Relaxed structures: Fm-3m Pt(111) on Pm-3m NbO(110)

15 cells of Pt(111) on 4 of NbO(110), with [10-1] along [001]; the film is strained by +0.8% and −1.2% in the plane and +0.5% along its normal. The learned potential PET-MAD placed the film on the substrate, for up to three pairs of terminations. DFT then relaxed up to 6 Å on each side of the interface, with the rest of the substrate held and the rest of the film rigid, and the same atoms of each slab alone.

The interface (Nb48O48Pt90), relaxed in r2SCAN+rVV10:
186
Lattice="-8.4168 0 0 -4.2084 -11.9031 0 0 0 38.4" pbc="T T F"
O -8.426 -10.788 6.571
O -4.218 -10.788 6.571
O -8.426 -4.836 6.571
O -4.218 -4.836 6.571
Nb -10.526 -10.535 6.995
Nb -6.318 -10.535 6.995
Nb -6.318 -4.584 6.995
Nb -2.109 -4.584 6.995
O -10.533 -8.975 8.157
O -6.324 -8.975 8.157
O -6.324 -3.023 8.157
O -2.116 -3.023 8.157
Nb -8.42 -11.807 8.32
Nb -4.211 -11.807 8.32
Nb -8.42 -5.855 8.32
Nb -4.211 -5.855 8.32
O -8.425 -7.589 9.472
O -4.216 -7.589 9.472
O -8.425 -1.638 9.472
O -4.216 -1.638 9.472
Nb -10.525 -10.487 9.639
Nb -6.317 -10.487 9.639
Nb -10.528 -7.516 9.602
Nb -6.32 -7.516 9.602
Nb -6.317 -4.535 9.639
Nb -2.108 -4.535 9.639
Nb -6.32 -1.564 9.602
Nb -2.111 -1.564 9.602
O -8.419 -10.501 9.818
O -4.211 -10.501 9.818
O -8.419 -4.549 9.818
O -4.211 -4.549 9.818
O -10.527 -5.991 11.144
O -6.319 -5.991 11.144
O -6.319 -0.039 11.144
O -2.11 -0.039 11.144
Nb -8.413 -8.894 11.164
Nb -4.205 -8.894 11.164
Nb -8.413 -2.942 11.164
Nb -4.205 -2.942 11.164
Nb -10.521 -10.415 12.644
O -8.417 -10.415 12.644
Nb -6.313 -10.415 12.644
O -4.208 -10.415 12.644
Nb -10.521 -7.439 12.644
O -8.417 -7.439 12.644
Nb -6.313 -7.439 12.644
O -4.208 -7.439 12.644
O -8.417 -4.464 12.644
Nb -6.313 -4.464 12.644
O -4.208 -4.464 12.644
Nb -2.104 -4.464 12.644
O -8.417 -1.488 12.644
Nb -6.313 -1.488 12.644
O -4.208 -1.488 12.644
Nb -2.104 -1.488 12.644
O -10.526 -8.976 14.104
O -6.313 -8.973 14.098
Nb -8.405 -5.927 14.146
Nb -4.219 -5.925 14.143
O -6.31 -2.999 14.099
O -2.101 -2.969 14.08
Nb -8.404 -11.861 14.181
Nb -4.215 -11.857 14.186
O -8.412 -7.481 15.485
Nb -6.305 -7.468 15.51
O -4.211 -7.479 15.476
Nb -10.523 -7.431 15.481
O -8.408 -1.535 15.533
O -4.205 -1.527 15.522
O -8.405 -4.464 15.643
O -4.223 -4.454 15.637
Nb -2.107 -4.414 15.63
Nb -6.312 -1.507 15.569
Nb -2.091 -1.527 15.607
Nb -6.302 -10.486 15.718
O -8.415 -10.406 15.675
O -4.215 -10.393 15.703
Nb -6.309 -4.463 15.68
Nb -10.537 -10.371 15.794
O -2.125 -5.925 16.805
O -6.323 -6.066 16.931
O -6.317 -0.059 16.965
O -2.089 -0.087 17.019
Nb -8.492 -8.85 17.143
Nb -8.275 -2.932 17.217
Nb -4.311 -2.907 17.181
Nb -4.157 -8.72 17.281
O -8.707 -6.96 17.981
O -3.941 -7.026 18.049
O -8.389 -1.285 18.246
O -4.219 -1.237 18.215
Nb -2.115 -1.48 18.556
Pt -10.519 -9.543 18.749
Nb -7.2 -6.053 18.731
Nb -6.3 -1.004 18.74
Nb -10.604 -6.537 18.789
Pt -6.118 -3.716 19.117
Pt -7.687 -9.688 19.295
Pt -3.368 -3.992 19.326
Pt -4.978 -9.734 19.358
Pt -9.102 -4.112 19.367
Pt -6.303 -7.682 20.381
Pt -6.367 -11.665 20.462
Pt -11.852 -11.479 20.505
Pt -9.169 -11.46 20.496
Pt -9.184 -7.97 20.657
Pt -3.473 -8.01 20.686
Pt -4.902 -5.46 21.047
Pt -7.65 -2.231 21.014
Pt -4.883 -2.222 21.019
Pt -2.037 -2.289 21.077
Pt -2.129 -5.628 21.273
Pt -7.71 -5.524 21.258
Pt -6.276 -9.965 22.647
Pt -6.281 -0.559 22.733
Pt -3.504 -0.547 22.715
Pt -0.667 -0.55 22.683
Pt -11.927 -9.982 22.756
Pt -9.086 -9.989 22.762
Pt -4.946 -7.477 22.827
Pt -9.108 -3.841 22.768
Pt -6.277 -3.789 22.765
Pt -3.498 -3.842 22.752
Pt -7.678 -7.588 22.878
Pt -10.519 -7.612 22.965
Pt -6.284 -11.645 24.941
Pt -7.697 -4.473 24.94
Pt -4.9 -4.479 24.944
Pt -9.108 -2.137 24.904
Pt -6.299 -2.149 24.918
Pt -3.486 -2.145 24.91
Pt -11.914 -11.663 24.965
Pt -9.096 -11.671 24.982
Pt -10.505 -9.26 25.042
Pt -7.685 -9.239 25.007
Pt -4.905 -9.208 24.987
Pt -9.095 -6.782 25.006
Pt -6.302 -6.773 24.993
Pt -3.516 -6.784 25
Pt -2.093 -4.478 24.961
Pt -10.502 -10.834 27.24
Pt -7.696 -10.834 27.24
Pt -4.89 -10.834 27.24
Pt -9.099 -8.453 27.24
Pt -6.293 -8.453 27.24
Pt -3.488 -8.453 27.24
Pt -10.502 -6.073 27.24
Pt -7.696 -6.073 27.24
Pt -4.89 -6.073 27.24
Pt -9.099 -3.692 27.24
Pt -6.293 -3.692 27.24
Pt -3.487 -3.692 27.24
Pt -7.696 -1.311 27.24
Pt -4.89 -1.311 27.24
Pt -2.085 -1.311 27.24
Pt -11.901 -10.047 29.497
Pt -9.096 -10.047 29.497
Pt -6.29 -10.047 29.497
Pt -10.499 -7.666 29.497
Pt -7.693 -7.666 29.497
Pt -4.887 -7.666 29.497
Pt -9.096 -5.286 29.497
Pt -6.29 -5.286 29.497
Pt -3.485 -5.286 29.497
Pt -7.693 -2.905 29.497
Pt -4.887 -2.905 29.497
Pt -2.082 -2.905 29.497
Pt -6.29 -0.524 29.497
Pt -3.485 -0.524 29.497
Pt -0.679 -0.524 29.497
Pt -11.899 -11.636 31.795
Pt -9.094 -11.636 31.795
Pt -6.288 -11.636 31.795
Pt -10.497 -9.256 31.795
Pt -7.691 -9.256 31.795
Pt -4.885 -9.256 31.795
Pt -9.094 -6.875 31.795
Pt -6.288 -6.875 31.795
Pt -3.483 -6.875 31.795
Pt -7.691 -4.495 31.795
Pt -4.885 -4.495 31.795
Pt -2.08 -4.495 31.795
Pt -9.094 -2.114 31.795
Pt -6.288 -2.114 31.795
Pt -3.483 -2.114 31.795

The strained slab of Fm-3m Pt(111) alone (Pt90), relaxed in r2SCAN+rVV10:
90
Lattice="-8.4168 0 0 -4.2084 -11.9031 0 0 0 25.6" pbc="T T F"
Pt -10.525 -10.91 7.14
Pt -7.719 -10.91 7.14
Pt -4.913 -10.91 7.14
Pt -9.122 -8.53 7.14
Pt -6.316 -8.53 7.14
Pt -3.511 -8.53 7.14
Pt -10.525 -6.149 7.14
Pt -7.719 -6.149 7.14
Pt -4.913 -6.149 7.14
Pt -9.122 -3.769 7.14
Pt -6.316 -3.769 7.14
Pt -3.511 -3.769 7.14
Pt -7.719 -1.388 7.14
Pt -4.913 -1.388 7.14
Pt -2.108 -1.388 7.14
Pt -11.928 -10.128 9.43
Pt -9.122 -10.128 9.43
Pt -6.316 -10.128 9.43
Pt -10.525 -7.748 9.43
Pt -7.719 -7.748 9.43
Pt -4.914 -7.748 9.43
Pt -9.122 -5.367 9.43
Pt -6.316 -5.367 9.43
Pt -3.511 -5.367 9.43
Pt -7.719 -2.986 9.43
Pt -4.914 -2.986 9.43
Pt -2.108 -2.986 9.43
Pt -6.316 -0.606 9.43
Pt -3.511 -0.606 9.43
Pt -0.705 -0.606 9.43
Pt -11.91 -11.713 11.678
Pt -9.104 -11.713 11.678
Pt -6.299 -11.713 11.678
Pt -10.507 -9.332 11.678
Pt -7.702 -9.332 11.678
Pt -4.896 -9.332 11.678
Pt -9.104 -6.951 11.678
Pt -6.299 -6.951 11.678
Pt -3.493 -6.951 11.678
Pt -7.702 -4.571 11.678
Pt -4.896 -4.571 11.678
Pt -2.09 -4.571 11.678
Pt -9.104 -2.19 11.678
Pt -6.299 -2.19 11.678
Pt -3.493 -2.19 11.678
Pt -10.495 -10.903 13.927
Pt -7.689 -10.903 13.927
Pt -4.883 -10.903 13.927
Pt -9.092 -8.522 13.927
Pt -6.286 -8.522 13.927
Pt -3.481 -8.522 13.927
Pt -10.495 -6.142 13.927
Pt -7.689 -6.142 13.927
Pt -4.883 -6.142 13.927
Pt -9.092 -3.761 13.927
Pt -6.286 -3.761 13.927
Pt -3.481 -3.761 13.927
Pt -7.689 -1.38 13.927
Pt -4.883 -1.38 13.927
Pt -2.078 -1.38 13.927
Pt -11.895 -10.116 16.185
Pt -9.089 -10.116 16.185
Pt -6.283 -10.116 16.185
Pt -10.492 -7.735 16.185
Pt -7.686 -7.735 16.185
Pt -4.88 -7.735 16.185
Pt -9.089 -5.354 16.185
Pt -6.283 -5.354 16.185
Pt -3.478 -5.354 16.185
Pt -7.686 -2.974 16.185
Pt -4.88 -2.974 16.185
Pt -2.075 -2.974 16.185
Pt -6.283 -0.593 16.185
Pt -3.478 -0.593 16.185
Pt -0.672 -0.593 16.185
Pt -11.893 -11.705 18.482
Pt -9.087 -11.705 18.482
Pt -6.281 -11.705 18.482
Pt -10.49 -9.325 18.482
Pt -7.684 -9.325 18.482
Pt -4.878 -9.325 18.482
Pt -9.087 -6.944 18.482
Pt -6.281 -6.944 18.482
Pt -3.476 -6.944 18.482
Pt -7.684 -4.563 18.482
Pt -4.878 -4.563 18.482
Pt -2.073 -4.563 18.482
Pt -9.087 -2.183 18.482
Pt -6.281 -2.183 18.482
Pt -3.476 -2.183 18.482
